Relaxed structures from a DFT study of C on O's site next to P on Si's site in SiO2 (P3221)

They can include metastable forms, forms that only their symmetry keeps from distorting, and reference structures, such as a clean host or a free molecule. Many lattices were held, and may come from another functional. Learned potentials proposed many of the starting structures, and made any amorphous part.

A supercell with the defect (1 C, 95 O, 1 P and 47 Si atoms, net moment 1 μB), relaxed in HSE06:
144
Lattice="-12.2981 4.2602 0 -2.4596 -12.7805 0 7.3788 4.2602 10.8321" pbc="T T T"
Si -8.543 -6.264 0.007
Si -1.186 -2.001 0.001
Si -8.556 2.25 0.014
O -4.63 -10.271 0.635
O -2.185 -5.996 0.623
O -9.536 -1.759 0.634
O -4.629 -1.785 0.623
O -12.032 2.55 0.642
O -12 -5.998 0.655
O -7.088 -6.025 0.655
O -7.115 2.48 0.686
O -2.163 -11.022 1.137
O -4.631 1.762 1.145
O -9.549 -6.772 1.162
O -4.626 -6.762 1.161
O -7.087 -2.517 1.151
O -2.174 -2.534 1.158
O -12.008 -2.402 1.19
O -9.59 1.747 1.157
Si -3.61 -10.748 1.788
Si -11 -6.519 1.811
Si -6.08 -6.524 1.812
Si -1.172 -6.412 1.801
Si -8.539 -2.266 1.801
Si -3.629 -2.263 1.794
Si -11.032 2.047 1.792
Si -6.076 1.987 1.818
O -11.541 -7.903 2.437
O -9.073 -3.638 2.445
O 0.663 -3.606 2.402
O -6.596 -7.906 2.456
O -1.65 -7.748 2.543
O -4.149 -3.629 2.465
O -6.56 0.597 2.471
O -1.669 0.672 2.473
O -3.504 -9.59 2.905
O -1.157 -5.171 2.876
O -3.548 -1.111 2.922
O -10.92 -5.415 2.98
O -6.001 -5.409 2.975
O -8.46 -1.138 2.952
O 1.351 -1.14 2.982
O -5.999 3.109 2.975
Si -7.528 -8.526 3.618
Si -2.602 -8.473 3.626
Si -9.993 -4.261 3.622
Si -5.074 -4.265 3.623
P -0.161 -4.188 3.607
Si -7.519 -0.015 3.619
Si -2.625 0.02 3.595
Si -9.997 4.264 3.615
O -1.15 -3.067 4.104
O -8.444 1.144 4.241
O -8.467 -7.393 4.266
O -3.579 -7.386 4.297
O -10.933 -3.145 4.279
O -6.018 -3.136 4.273
O -3.571 1.138 4.259
O 1.361 1.139 4.259
O -1.677 -9.138 4.766
O -9.029 -4.885 4.756
O -4.123 -4.874 4.778
C 0.829 -4.661 4.823
O -6.611 -0.645 4.795
O -1.698 -0.623 4.752
O -9.052 3.638 4.758
O -4.13 3.641 4.778
Si -8.527 -6.26 5.415
Si -3.609 -6.249 5.441
Si 1.326 -6.246 5.427
Si -6.068 -2.018 5.436
Si -1.163 -2.004 5.371
Si -8.531 2.257 5.405
Si -3.622 2.257 5.422
Si 1.3 2.265 5.415
O -4.597 -1.769 6.045
O 0.286 -1.768 6.009
O 2.761 2.498 6.047
O -7.067 -6.017 6.052
O -2.137 -6.023 6.052
O -9.479 -1.88 6.056
O -7.076 2.505 6.051
O -2.159 2.486 6.051
O -2.157 -2.557 6.511
O 0.327 -6.773 6.607
O -4.604 -6.728 6.615
O -7.019 -2.526 6.634
O 2.768 -2.488 6.572
O -4.62 1.765 6.589
O 0.299 1.77 6.58
O -7.074 6.036 6.581
Si -6.075 -6.502 7.227
Si -1.133 -6.515 7.222
Si -8.495 -2.304 7.244
Si -3.593 -2.281 7.2
Si 1.294 -2.269 7.174
Si -6.083 2.008 7.22
Si -1.157 2.011 7.224
Si 3.763 2.012 7.214
O -1.678 -7.885 7.876
O -8.994 -3.677 7.922
O -4.111 -3.653 7.865
O 0.781 -3.619 7.876
O -6.601 0.63 7.867
O -1.677 0.643 7.891
O 3.249 0.633 7.864
O -4.138 4.893 7.856
O 1.346 -1.116 8.311
O -6.018 -5.384 8.39
O -1.09 -5.388 8.379
O 3.844 -5.416 8.383
O -3.5 -1.157 8.355
O -6.015 3.133 8.376
O -1.098 3.143 8.37
O 3.815 3.14 8.367
Si 2.293 -8.516 9.033
Si -5.06 -4.256 9.025
Si -0.156 -4.247 9.024
Si -7.532 -0.004 9.023
Si -2.609 -0.002 9.038
Si 2.283 -0.001 8.991
Si -5.069 4.269 9.013
Si -0.154 4.268 9.028
O 1.348 1.135 9.647
O 1.363 -7.356 9.65
O -5.978 -3.099 9.661
O -1.1 -3.113 9.67
O 3.82 -3.134 9.671
O -3.573 1.11 9.705
O -5.997 5.408 9.671
O -1.097 5.394 9.687
O -4.145 -4.887 10.198
O 0.773 -4.862 10.191
O -6.588 -0.605 10.188
O -1.679 -0.618 10.202
O 3.198 -0.639 10.16
O -4.119 3.642 10.157
O 0.774 3.632 10.186
O 5.634 3.634 10.227
Si 1.293 -6.248 10.821
Si -6.067 -1.988 10.825
Si 3.736 -2.004 10.816
Si 1.289 2.244 10.817
Si -3.617 2.269 10.83
